Relaxed structures from a DFT study of Si substituting for Ni at the coincidence interface of Si-terminated NiSi2(111) with Ti-terminated TiN(111)

They can include metastable forms and reference structures, such as a clean host or a free molecule. Learned potentials proposed many of the starting structures, and made any amorphous part.

A periodic cell (N36Ni34Si71Ti48), relaxed in r2SCAN with the first 45 atoms held:
189
Lattice="9.52 3.2978 0 -7.616 6.5957 0 0 0 25.4853" pbc="T T T"
N 3.16 1.16 19.832
N 0.298 1.735 19.925
N 5.089 3.35 19.925
N -3.524 4.99 19.925
N -2.553 2.259 19.969
N 7.909 2.808 19.999
N 2.236 3.923 19.963
N -0.642 4.45 19.999
N -6.387 5.575 19.963
N 4.115 6.116 19.999
N 1.256 6.656 20.042
N -1.602 7.174 19.963
Ti 4.713 1.685 20.968
Ti 1.928 2.243 20.968
Ti -4.779 6.147 20.968
Ti -0.06 0.109 21.111
Ti 3.859 4.474 21.111
Ti -1.936 5.493 21.111
Ti -0.968 2.774 21.222
Ti -3.791 3.374 21.222
Ti 6.621 3.927 21.222
Ti 0.981 4.978 21.207
Ti 2.846 7.258 21.207
Ti -0.061 7.733 21.207
Si 1.123 2.339 23.24
Si 5.199 2.334 23.24
Si -4.46 5.403 23.24
Si 2.999 5.609 23.225
Si -0.523 5.67 23.225
Si 1.291 8.69 23.225
Si -2.553 2.259 23.274
Ni 3.16 1.16 23.7
Ni -0.689 1.115 23.899
Ni -2.493 4.446 23.899
Ni 5.044 4.515 23.899
Ni 1.221 4.475 24.158
Ni 3.162 7.718 24.158
Ni -0.617 7.777 24.158
Si -0.659 3.339 24.746
Si 3.171 3.349 24.654
Si 6.956 3.378 24.746
Si -6.358 6.672 24.654
Si -2.567 6.651 24.654
Si 5.086 6.657 24.746
Si 1.256 6.656 24.872
Si 3.145 1.186 0.641
Si -0.672 1.176 0.749
Si -2.564 4.483 0.749
Si 5.043 4.491 0.749
Si 1.235 4.489 0.901
Si -0.665 7.777 0.899
Si 3.128 7.784 0.897
Ni 3.179 3.367 1.545
Ni -6.376 6.732 1.544
Ni -0.696 3.36 1.587
Ni 6.937 3.417 1.591
Ni -2.614 6.667 1.552
Ni 5.066 6.684 1.579
Ni 1.232 6.683 1.693
Si 1.25 2.312 2.333
Si 5.046 2.273 2.348
Si -4.503 5.594 2.343
Si 1.237 8.909 2.347
Si -2.588 2.296 2.375
Si -0.695 5.578 2.353
Si 3.156 5.578 2.356
Si -0.706 3.405 3.904
Si 3.153 3.406 3.884
Si 6.917 3.424 3.911
Si -6.399 6.75 3.88
Si -2.622 6.697 3.891
Si 5.016 6.717 3.899
Si 1.207 6.711 3.959
Ni -2.627 2.329 4.697
Ni 5.042 2.288 4.686
Ni 1.236 2.368 4.66
Ni -4.545 5.615 4.675
Ni -0.711 5.604 4.67
Ni 3.119 5.615 4.678
Ni 1.221 8.925 4.658
Si -0.68 1.242 5.358
Si -2.626 4.542 5.433
Si 4.996 4.497 5.448
Si 3.109 1.225 5.461
Si 1.209 4.547 5.487
Si -0.676 7.804 5.467
Si 3.094 7.812 5.488
Si 4.981 2.308 7.036
Si -2.659 2.357 6.993
Si 1.222 2.369 6.999
Si 3.076 5.638 7.022
Si -4.542 5.655 7.021
Si -0.712 5.653 7.01
Si 1.209 8.946 6.987
Ni -0.724 1.274 7.6
Ni 4.936 4.525 7.743
Ni -2.621 4.586 7.718
Ni 3.071 1.237 7.76
Ni 1.201 4.585 7.829
Ni -0.682 7.82 7.786
Ni 3.058 7.842 7.842
Si -0.714 3.427 8.426
Si 6.896 3.473 8.402
Si 5.018 6.748 8.488
Si -6.448 6.785 8.579
Si 3.065 3.356 8.711
Si -2.668 6.794 8.684
Si 1.185 6.751 8.706
Si -0.626 1.203 9.934
Si -2.539 4.537 9.982
Si 4.964 4.515 10.057
Si -0.672 7.84 10.131
Si 1.234 4.577 10.189
Si 3.135 7.787 10.173
Ni 6.965 3.532 10.619
Ni -0.706 3.386 10.664
Ni 5.094 6.681 10.725
Ni -2.448 6.742 11.023
Ni 3.044 3.453 11.085
Ni 1.213 6.789 11.112
Si -2.556 2.332 11.635
Si 3.231 1.191 11.745
Si 0.936 2.294 11.656
Si 5.223 2.65 11.689
Si -0.642 5.481 11.681
Si 3.204 5.684 11.679
Si -6.254 6.285 11.709
Si 0.873 9.02 11.795
Si -3.814 5.17 11.923
Ti -0.922 2.842 13.696
Ti -3.849 3.345 13.746
Ti 6.708 3.84 13.664
Ti 0.978 5.025 13.742
Ti 3.812 4.416 13.817
Ti 2.808 7.201 13.777
Ti 0.003 7.683 13.801
Ti 0.014 0.059 13.854
Ti 4.753 1.65 13.881
Ti 1.941 2.255 13.88
Ti -1.947 5.559 13.853
Ti -4.812 6.131 13.901
N -1.281 1.183 14.923
N -2.241 3.886 14.926
N 5.408 4.972 14.91
N 6.368 2.239 14.965
N 3.524 2.795 15.012
N 0.629 3.376 14.963
N -5.112 4.435 14.969
N 2.546 5.555 14.969
N -0.303 6.065 14.989
N -3.193 6.628 15.047
N 1.559 8.29 14.988
N 1.565 0.636 15.054
Ti -2.55 2.248 16.145
Ti 3.173 1.163 16.231
Ti 0.285 1.724 16.195
Ti 7.921 2.808 16.179
Ti 5.095 3.362 16.182
Ti 2.221 3.913 16.193
Ti -0.641 4.443 16.179
Ti -3.508 4.979 16.201
Ti -6.369 5.538 16.219
Ti 4.121 6.102 16.18
Ti 1.267 6.642 16.215
Ti -1.578 7.185 16.21
N -0.035 0.055 17.464
N 4.775 1.711 17.455
N 1.88 2.271 17.452
N -0.977 2.804 17.461
N -3.814 3.341 17.462
N 6.661 3.912 17.462
N 3.81 4.474 17.457
N 0.946 5.008 17.473
N -1.898 5.531 17.465
N -4.775 6.083 17.461
N 2.839 7.195 17.476
N -0.001 7.744 17.474
Ti 1.556 0.604 18.689
Ti -1.284 1.155 18.744
Ti 6.364 2.258 18.737
Ti 3.484 2.826 18.692
Ti 0.61 3.381 18.735
Ti -2.229 3.902 18.746
Ti -5.103 4.428 18.74
Ti 5.382 5.009 18.743
Ti -3.171 6.64 18.691
Ti 2.523 5.563 18.772
Ti -0.318 6.103 18.776
Ti 1.568 8.294 18.775

A periodic cell (N36Ni34Si71Ti48), relaxed in r2SCAN with the first 45 atoms held:
189
Lattice="9.52 3.2978 0 -7.616 6.5957 0 0 0 25.4853" pbc="T T T"
N 3.16 1.16 19.832
N 0.298 1.735 19.925
N 5.089 3.35 19.925
N -3.524 4.99 19.925
N -2.553 2.259 19.969
N 7.909 2.808 19.999
N 2.236 3.923 19.963
N -0.642 4.45 19.999
N -6.387 5.575 19.963
N 4.115 6.116 19.999
N 1.256 6.656 20.042
N -1.602 7.174 19.963
Ti 4.713 1.685 20.968
Ti 1.928 2.243 20.968
Ti -4.779 6.147 20.968
Ti -0.06 0.109 21.111
Ti 3.859 4.474 21.111
Ti -1.936 5.493 21.111
Ti -0.968 2.774 21.222
Ti -3.791 3.374 21.222
Ti 6.621 3.927 21.222
Ti 0.981 4.978 21.207
Ti 2.846 7.258 21.207
Ti -0.061 7.733 21.207
Si 1.123 2.339 23.24
Si 5.199 2.334 23.24
Si -4.46 5.403 23.24
Si 2.999 5.609 23.225
Si -0.523 5.67 23.225
Si 1.291 8.69 23.225
Si -2.553 2.259 23.274
Ni 3.16 1.16 23.7
Ni -0.689 1.115 23.899
Ni -2.493 4.446 23.899
Ni 5.044 4.515 23.899
Ni 1.221 4.475 24.158
Ni 3.162 7.718 24.158
Ni -0.617 7.777 24.158
Si -0.659 3.339 24.746
Si 3.171 3.349 24.654
Si 6.956 3.378 24.746
Si -6.358 6.672 24.654
Si -2.567 6.651 24.654
Si 5.086 6.657 24.746
Si 1.256 6.656 24.872
Si 3.174 1.177 0.64
Si -0.637 1.179 0.75
Si -2.529 4.478 0.748
Si 5.073 4.484 0.75
Si 1.274 4.487 0.901
Si -0.625 7.778 0.899
Si 3.17 7.777 0.898
Ni 3.212 3.352 1.548
Ni -6.338 6.724 1.543
Ni -2.57 6.661 1.538
Ni -0.653 3.366 1.596
Ni 6.979 3.421 1.584
Ni 5.113 6.672 1.587
Ni 1.275 6.685 1.695
Si 1.286 2.3 2.346
Si 5.097 2.266 2.334
Si -4.452 5.589 2.332
Si 3.199 5.567 2.347
Si -2.53 2.29 2.392
Si -0.649 5.581 2.362
Si 1.279 8.91 2.353
Si -0.621 3.406 3.92
Si 3.217 3.381 3.886
Si 7.001 3.422 3.905
Si -6.325 6.732 3.883
Si -2.537 6.687 3.875
Si 5.111 6.698 3.907
Si 1.293 6.707 3.961
Ni -2.515 2.314 4.724
Ni 1.298 2.333 4.68
Ni 5.134 2.274 4.655
Ni -4.449 5.603 4.654
Ni -0.619 5.621 4.69
Ni 3.208 5.59 4.658
Ni 1.292 8.924 4.669
Si 3.209 1.215 5.445
Si -2.525 4.537 5.433
Si 5.095 4.475 5.423
Si 3.188 7.8 5.436
Si -0.593 1.215 5.456
Si 1.298 4.525 5.469
Si -0.588 7.816 5.503
Si -2.502 2.331 7.017
Si 1.327 2.329 7.026
Si 5.131 2.306 7.003
Si 3.199 5.597 6.994
Si -4.4 5.662 6.995
Si -0.59 5.682 7.037
Si 1.329 8.926 7.008
Ni 3.227 1.249 7.727
Ni 5.069 4.501 7.703
Ni -2.48 4.599 7.714
Ni 3.208 7.816 7.732
Ni -0.592 1.207 7.762
Ni 1.312 4.547 7.789
Ni -0.55 7.852 7.871
Si 5.164 6.72 8.393
Si -0.596 3.434 8.453
Si 6.98 3.466 8.566
Si -6.211 6.744 8.619
Si 1.351 6.715 8.634
Si 3.203 3.364 8.707
Si -2.537 6.827 8.701
Si -0.521 1.22 10.033
Si 5.18 4.433 10.031
Si -2.402 4.653 10.01
Si 3.37 7.75 9.998
Si 1.348 4.463 10.132
Si -0.447 7.873 10.23
Ni 5.292 6.644 10.625
Ni -0.651 3.401 10.699
Ni -6.176 6.687 10.915
Ni 1.409 6.58 10.952
Ni 3.2 3.522 11.114
Ni -2.321 6.865 11.094
Si 1.075 2.362 11.624
Si 5.407 2.654 11.641
Si 7.881 3.2 11.645
Si -2.476 2.342 11.674
Si -4.003 5.316 11.699
Si -0.53 5.526 11.657
Si 3.25 1.225 11.757
Si 3.494 5.798 11.771
Si 2.229 8.391 11.974
Ti -0.939 2.834 13.705
Ti 6.663 3.89 13.738
Ti 5.636 6.653 13.673
Ti 0.006 7.733 13.704
Ti -0.054 0.053 13.813
Ti 3.808 4.42 13.85
Ti 0.956 5.018 13.762
Ti -1.944 5.572 13.799
Ti -4.847 6.118 13.84
Ti 4.745 1.671 13.856
Ti 1.933 2.249 13.895
Ti 2.808 7.147 13.952
N -2.252 3.899 14.899
N 5.379 5.009 14.941
N 1.535 0.624 15.005
N -1.301 1.183 14.957
N 6.358 2.241 14.966
N 3.509 2.788 15.019
N 0.62 3.373 14.957
N -5.109 4.444 14.977
N 2.523 5.499 15.025
N -0.321 6.094 14.953
N -3.216 6.625 14.986
N 1.529 8.307 15.024
Ti -2.563 2.269 16.149
Ti 3.166 1.145 16.204
Ti 0.282 1.719 16.187
Ti 7.901 2.803 16.196
Ti 5.075 3.354 16.195
Ti 2.206 3.905 16.214
Ti -0.65 4.446 16.166
Ti -3.517 4.983 16.174
Ti -6.379 5.564 16.216
Ti 4.113 6.104 16.214
Ti 1.239 6.638 16.224
Ti -1.597 7.18 16.185
N 4.764 1.705 17.447
N -1.906 5.536 17.449
N -0.046 0.056 17.465
N 1.874 2.259 17.453
N -0.98 2.809 17.458
N -3.818 3.352 17.466
N 6.651 3.92 17.465
N 3.802 4.469 17.47
N 0.934 5.005 17.477
N -4.78 6.083 17.452
N 2.828 7.201 17.483
N -0.017 7.746 17.473
Ti 1.553 0.602 18.687
Ti -1.288 1.159 18.744
Ti 6.359 2.256 18.737
Ti 3.479 2.82 18.69
Ti 0.602 3.381 18.738
Ti -2.233 3.908 18.74
Ti -5.105 4.43 18.742
Ti 5.38 5.01 18.746
Ti -3.176 6.642 18.683
Ti 2.518 5.562 18.778
Ti -0.323 6.105 18.771
Ti 1.566 8.294 18.776

A periodic cell (N36Ni34Si71Ti48), relaxed in r2SCAN with the first 45 atoms held:
189
Lattice="9.52 3.2978 0 -7.616 6.5957 0 0 0 25.4853" pbc="T T T"
N 3.16 1.16 19.832
N 0.298 1.735 19.925
N 5.089 3.35 19.925
N -3.524 4.99 19.925
N -2.553 2.259 19.969
N 7.909 2.808 19.999
N 2.236 3.923 19.963
N -0.642 4.45 19.999
N -6.387 5.575 19.963
N 4.115 6.116 19.999
N 1.256 6.656 20.042
N -1.602 7.174 19.963
Ti 4.713 1.685 20.968
Ti 1.928 2.243 20.968
Ti -4.779 6.147 20.968
Ti -0.06 0.109 21.111
Ti 3.859 4.474 21.111
Ti -1.936 5.493 21.111
Ti -0.968 2.774 21.222
Ti -3.791 3.374 21.222
Ti 6.621 3.927 21.222
Ti 0.981 4.978 21.207
Ti 2.846 7.258 21.207
Ti -0.061 7.733 21.207
Si 1.123 2.339 23.24
Si 5.199 2.334 23.24
Si -4.46 5.403 23.24
Si 2.999 5.609 23.225
Si -0.523 5.67 23.225
Si 1.291 8.69 23.225
Si -2.553 2.259 23.274
Ni 3.16 1.16 23.7
Ni -0.689 1.115 23.899
Ni -2.493 4.446 23.899
Ni 5.044 4.515 23.899
Ni 1.221 4.475 24.158
Ni 3.162 7.718 24.158
Ni -0.617 7.777 24.158
Si -0.659 3.339 24.746
Si 3.171 3.349 24.654
Si 6.956 3.378 24.746
Si -6.358 6.672 24.654
Si -2.567 6.651 24.654
Si 5.086 6.657 24.746
Si 1.256 6.656 24.872
Si 3.159 1.161 0.636
Si -0.654 1.153 0.747
Si -2.545 4.459 0.746
Si 5.058 4.466 0.747
Si 1.253 4.465 0.897
Si -0.645 7.755 0.897
Si 3.154 7.753 0.897
Ni 3.192 3.333 1.534
Ni -2.593 6.641 1.535
Ni -6.355 6.7 1.535
Ni -0.675 3.333 1.586
Ni 6.956 3.395 1.587
Ni 5.098 6.649 1.586
Ni 1.254 6.658 1.688
Si 5.067 2.242 2.33
Si 1.268 2.273 2.331
Si -0.673 5.548 2.342
Si 3.179 5.541 2.341
Si -4.475 5.563 2.331
Si 1.259 8.882 2.342
Si -2.553 2.26 2.395
Si -0.659 3.348 3.907
Si 3.184 3.344 3.871
Si 6.961 3.372 3.908
Si -2.58 6.642 3.871
Si -6.361 6.688 3.871
Si 5.076 6.655 3.907
Si 1.253 6.657 3.953
Ni 3.17 5.548 4.649
Ni -0.666 5.552 4.649
Ni 1.257 8.872 4.649
Ni 5.082 2.229 4.652
Ni -2.555 2.26 4.731
Ni 1.271 2.293 4.652
Ni -4.495 5.555 4.653
Si -0.615 1.163 5.426
Si 3.157 1.161 5.449
Si 5.046 4.427 5.426
Si -2.574 4.488 5.427
Si 1.255 4.478 5.455
Si -0.634 7.745 5.453
Si 3.14 7.747 5.455
Si 5.051 2.224 7.001
Si -2.556 2.26 7.023
Si 1.289 2.27 7
Si 3.148 5.543 6.988
Si -4.487 5.583 7.002
Si -0.66 5.572 6.988
Si 1.269 8.856 6.988
Ni -0.598 1.143 7.705
Ni 3.157 1.16 7.74
Ni 5.019 4.421 7.705
Ni -2.566 4.513 7.706
Ni 1.265 4.495 7.77
Ni -0.625 7.729 7.768
Ni 3.118 7.747 7.772
Si -0.655 3.352 8.409
Si 6.961 3.367 8.408
Si 5.07 6.657 8.409
Si 3.125 3.275 8.703
Si -6.275 6.672 8.702
Si -2.611 6.727 8.701
Si 1.251 6.657 8.719
Si -0.607 1.128 10.01
Si 5.011 4.439 10.01
Si -2.546 4.513 10.01
Si 1.258 4.461 10.12
Si -0.65 7.754 10.119
Si 3.153 7.759 10.122
Ni -0.7 3.328 10.632
Ni 6.962 3.422 10.63
Ni 5.116 6.631 10.631
Ni 3.066 3.461 11.101
Ni -6.404 6.528 11.1
Ni -2.42 6.688 11.098
Si -2.554 2.262 11.585
Si 1.256 6.662 11.637
Si 0.903 2.208 11.691
Si 5.193 2.591 11.69
Si -4.235 5.281 11.691
Si 3.158 1.161 11.77
Si -0.703 5.266 11.752
Si 3.445 5.659 11.756
Si 1.023 9.056 11.755
Ti -0.938 2.874 13.665
Ti 6.692 3.853 13.664
Ti 5.629 6.649 13.664
Ti 0.938 5.046 13.806
Ti 2.812 7.189 13.808
Ti 0.02 7.74 13.807
Ti 0.028 0.101 13.86
Ti 4.742 1.662 13.899
Ti 1.936 2.281 13.899
Ti 3.808 4.404 13.86
Ti -1.971 5.575 13.858
Ti -4.814 6.137 13.899
N -1.28 1.187 14.907
N -2.259 3.898 14.906
N 5.403 4.993 14.908
N 1.569 0.649 15.041
N 6.357 2.256 14.973
N 3.512 2.794 15.041
N 0.614 3.382 14.973
N -5.106 4.441 14.974
N 2.539 5.564 14.988
N -0.332 6.092 14.987
N -3.218 6.635 15.041
N 1.561 8.315 14.988
Ti -2.552 2.261 16.125
Ti 3.16 1.161 16.235
Ti 0.284 1.734 16.191
Ti 7.912 2.816 16.19
Ti 5.094 3.364 16.191
Ti 2.216 3.923 16.216
Ti -0.649 4.449 16.189
Ti -3.515 4.979 16.191
Ti -6.377 5.558 16.216
Ti 4.12 6.111 16.19
Ti 1.256 6.657 16.225
Ti -1.592 7.193 16.215
N -0.038 0.061 17.464
N 4.77 1.716 17.462
N 1.874 2.277 17.462
N -0.983 2.81 17.46
N -3.813 3.345 17.461
N 6.659 3.923 17.461
N 3.806 4.48 17.464
N 0.939 5.014 17.478
N -1.904 5.537 17.464
N -4.779 6.084 17.462
N 2.837 7.204 17.478
N -0.008 7.753 17.478
Ti 1.554 0.606 18.692
Ti -1.286 1.159 18.742
Ti 6.363 2.261 18.739
Ti 3.483 2.828 18.693
Ti 0.605 3.384 18.739
Ti -2.233 3.905 18.742
Ti -5.104 4.431 18.739
Ti 5.381 5.011 18.742
Ti -3.173 6.643 18.692
Ti 2.52 5.567 18.777
Ti -0.32 6.107 18.777
Ti 1.567 8.296 18.777

A slab (N36Ni34Si71Ti48, net moment 5.6 μB), relaxed in r2SCAN with the first 45 atoms held:
189
Lattice="9.52 3.2978 0 -7.616 6.5957 0 0 0 36.29" pbc="T T F"
N 3.157 1.159 12.534
N 0.295 1.735 12.628
N 5.086 3.35 12.628
N -3.527 4.989 12.628
N -2.555 2.259 12.672
N 7.907 2.807 12.701
N 2.234 3.922 12.666
N -0.645 4.449 12.701
N -6.39 5.574 12.666
N 4.113 6.116 12.701
N 1.253 6.656 12.745
N -1.605 7.173 12.666
Ti 4.711 1.685 13.67
Ti 1.925 2.243 13.67
Ti -4.781 6.147 13.67
Ti -0.062 0.108 13.814
Ti 3.856 4.473 13.814
Ti -1.939 5.492 13.814
Ti -0.971 2.774 13.925
Ti -3.793 3.373 13.925
Ti 6.619 3.927 13.925
Ti 0.979 4.978 13.91
Ti 2.844 7.257 13.91
Ti -0.063 7.733 13.91
Si 1.121 2.339 15.942
Si 5.196 2.333 15.942
Si -4.462 5.402 15.942
Si 2.997 5.608 15.928
Si -0.526 5.669 15.928
Si 1.288 8.69 15.928
Si -2.555 2.259 15.977
Ni 3.157 1.159 16.403
Ni -0.691 1.114 16.601
Ni -2.496 4.445 16.601
Ni 5.042 4.515 16.601
Ni 1.219 4.474 16.86
Ni 3.159 7.717 16.86
Ni -0.619 7.776 16.86
Si -0.662 3.339 17.449
Si 3.169 3.348 17.356
Si 6.954 3.377 17.449
Si -6.36 6.671 17.356
Si -2.569 6.651 17.356
Si 5.083 6.656 17.449
Si 1.253 6.656 17.575
Si -6.371 5.55 4.605
Ti -0.016 0.057 6.49
Ti 4.752 1.702 6.5
Ti 1.878 2.241 6.489
Ti -0.981 2.802 6.503
Ti -3.841 3.372 6.49
Ti 6.655 3.922 6.504
Ti 3.779 4.464 6.503
Ti 0.945 5.007 6.506
Ti -1.922 5.567 6.503
Ti -4.786 6.101 6.487
Ti 2.839 7.212 6.496
Ti 0.007 7.765 6.493
N 3.474 2.809 7.646
N 1.566 0.61 7.662
N -1.301 1.168 7.671
N 6.334 2.258 7.652
N 0.619 3.355 7.653
N -2.239 3.909 7.656
N -5.096 4.459 7.67
N 5.375 5.014 7.656
N 2.519 5.547 7.669
N -0.328 6.106 7.655
N -3.174 6.658 7.658
N 1.565 8.304 7.672
Ti 3.165 1.158 8.864
Ti 0.289 1.715 8.887
Ti -2.56 2.264 8.891
Ti 7.911 2.814 8.898
Ti 5.065 3.36 8.878
Ti 2.208 3.909 8.878
Ti -0.649 4.457 8.89
Ti -3.503 5.01 8.885
Ti -6.371 5.558 8.879
Ti 4.101 6.104 8.898
Ti 1.255 6.648 8.908
Ti -1.595 7.202 8.878
N 4.756 1.712 10.137
N 1.88 2.262 10.135
N -4.779 6.097 10.14
N -0.039 0.055 10.162
N -0.972 2.808 10.168
N -3.826 3.361 10.167
N 6.644 3.912 10.168
N 3.795 4.476 10.159
N 0.942 5.011 10.171
N -1.902 5.544 10.158
N 2.83 7.207 10.175
N -0.011 7.748 10.17
Ti 1.558 0.602 11.38
Ti 6.359 2.259 11.439
Ti 3.473 2.822 11.381
Ti 0.605 3.381 11.439
Ti -5.108 4.434 11.438
Ti -3.177 6.649 11.383
Ti -1.288 1.156 11.453
Ti -2.235 3.908 11.451
Ti 5.376 5.01 11.451
Ti 2.514 5.563 11.476
Ti -0.324 6.109 11.473
Ti 1.568 8.295 11.473
Si 3.158 1.159 18.836
Si -0.655 1.152 18.946
Si -2.547 4.457 18.946
Si 5.056 4.464 18.945
Si 1.252 4.465 19.095
Si 3.151 7.749 19.095
Si -0.643 7.752 19.095
Ni 3.188 3.333 19.739
Ni -2.591 6.641 19.739
Ni -6.357 6.693 19.736
Ni -0.674 3.334 19.787
Ni 6.954 3.389 19.789
Ni 5.092 6.646 19.789
Ni 1.252 6.654 19.905
Si 5.063 2.241 20.547
Si 1.265 2.267 20.542
Si -4.474 5.56 20.542
Si -2.554 2.258 20.599
Si -0.678 5.544 20.563
Si 3.179 5.538 20.564
Si 1.256 8.882 20.558
Si -0.659 3.345 22.116
Si 3.173 3.346 22.087
Si 6.956 3.371 22.119
Si -2.575 6.647 22.086
Si -6.359 6.675 22.081
Si 5.08 6.651 22.119
Si 1.251 6.656 22.181
Ni 5.063 2.24 22.89
Ni -2.549 2.257 22.939
Ni 1.261 2.271 22.877
Ni -0.676 5.546 22.894
Ni 3.172 5.546 22.897
Ni -4.476 5.553 22.877
Ni 1.254 8.88 22.884
Si -0.635 1.168 23.692
Si 3.146 1.152 23.675
Si 5.064 4.443 23.679
Si -2.577 4.46 23.687
Si 1.249 4.459 23.669
Si -0.648 7.754 23.669
Si 3.148 7.761 23.675
Si 5.05 2.248 25.227
Si 1.251 2.259 25.214
Si -4.47 5.558 25.214
Si -0.665 5.554 25.231
Si 3.158 5.559 25.234
Si 1.252 8.864 25.22
Si -2.551 2.255 25.255
Ni 3.136 1.148 26.007
Ni -0.631 1.155 26.023
Ni 5.058 4.447 25.996
Ni -2.567 4.458 26.007
Ni 1.247 4.462 25.99
Ni -0.656 7.754 25.989
Ni 3.149 7.769 26.007
Si 3.151 3.349 26.768
Si -0.66 3.358 26.775
Si 6.969 3.361 26.77
Si -2.563 6.662 26.773
Si 1.25 6.654 26.771
Si 5.045 6.651 26.771
Si -6.367 6.652 26.923
Si -0.533 1.099 28.413
Si 3.043 1.082 28.403
Si 1.258 4.441 28.37
Si 5.058 4.449 28.355
Si -2.577 4.454 28.379
Si -0.647 7.766 28.37
Si 3.147 7.877 28.403
Ni -0.65 3.348 29.049
Ni 3.16 3.317 29.044
Ni 6.99 3.379 29.045
Ni -2.571 6.655 29.047
Ni 1.255 6.663 29.046
Ni 5.021 6.658 29.047
Si 1.248 2.202 29.785
Si -2.58 2.278 29.754
Si 5.091 2.265 29.755
Si 3.143 5.52 29.752
Si -4.512 5.582 29.782
Si -0.654 5.557 29.771
Si 1.305 8.88 29.779
